Relaxed point defects in Pt9Mg7 (P4/mmm)

Each is one defect in a periodic cell, named by the atoms that it adds and removes. Nearby atoms may have rearranged, and its site needn't be the most stable one. Unless it was free, the lattice is the bulk crystal's, which may come from another functional.

One Pt vacancy (Mg28Pt35), relaxed in r2SCAN:
63
Lattice="-5.8221 -5.8221 7.2956 -5.8221 5.8221 7.2956 -23.2884 0 14.5912" pbc="T T T"
Mg -2.911 -2.911 3.648
Mg -5.822 0 3.648
Mg -2.911 2.911 3.648
Pt -4.384 -1.481 5.456
Pt -4.384 1.481 5.456
Mg -5.822 -2.987 7.296
Mg -8.706 -2.938 7.296
Pt -11.644 0 7.296
Mg -8.688 0 7.296
Pt -5.822 0 7.296
Mg -8.706 2.938 7.296
Mg -5.822 2.987 7.296
Pt -10.164 -4.384 9.135
Pt -10.171 -1.473 9.094
Pt -10.171 1.473 9.094
Pt -10.164 4.384 9.135
Mg -14.555 -2.911 10.943
Mg -11.644 -2.913 10.905
Mg -17.466 0 10.943
Mg -14.557 0 10.905
Mg -11.644 0 10.888
Mg -8.731 0 10.905
Mg -14.555 2.911 10.943
Mg -11.644 2.913 10.905
Pt -13.074 -1.43 12.719
Pt -10.214 -1.43 12.719
Pt -13.074 1.43 12.719
Pt -10.214 1.43 12.719
Pt -15.993 -4.349 12.793
Pt -13.082 -4.341 12.751
Pt -15.986 -1.438 12.751
Pt -15.986 1.438 12.751
Pt -15.993 4.349 12.793
Pt -13.082 4.341 12.751
Mg -20.404 -2.884 14.591
Mg -17.466 -2.866 14.591
Mg -20.453 0 14.591
Pt -17.466 0 14.591
Mg -14.479 0 14.591
Mg -20.404 2.884 14.591
Mg -17.466 2.866 14.591
Pt -21.85 -4.341 16.431
Pt -18.94 -4.349 16.389
Pt -18.947 -1.438 16.431
Pt -18.947 1.438 16.431
Pt -21.85 4.341 16.431
Pt -18.94 4.349 16.389
Pt -24.718 -1.43 16.463
Pt -21.859 -1.43 16.463
Pt -24.718 1.43 16.463
Pt -21.859 1.43 16.463
Mg -23.288 -2.913 18.277
Mg -26.201 0 18.277
Mg -23.288 0 18.295
Mg -20.376 0 18.277
Mg -23.288 2.913 18.277
Pt -24.769 -4.384 20.047
Pt -24.769 4.384 20.047
Pt -24.762 -1.473 20.089
Pt -24.762 1.473 20.089
Mg -26.245 0 21.887
Pt -30.548 -1.481 23.727
Pt -30.548 1.481 23.727
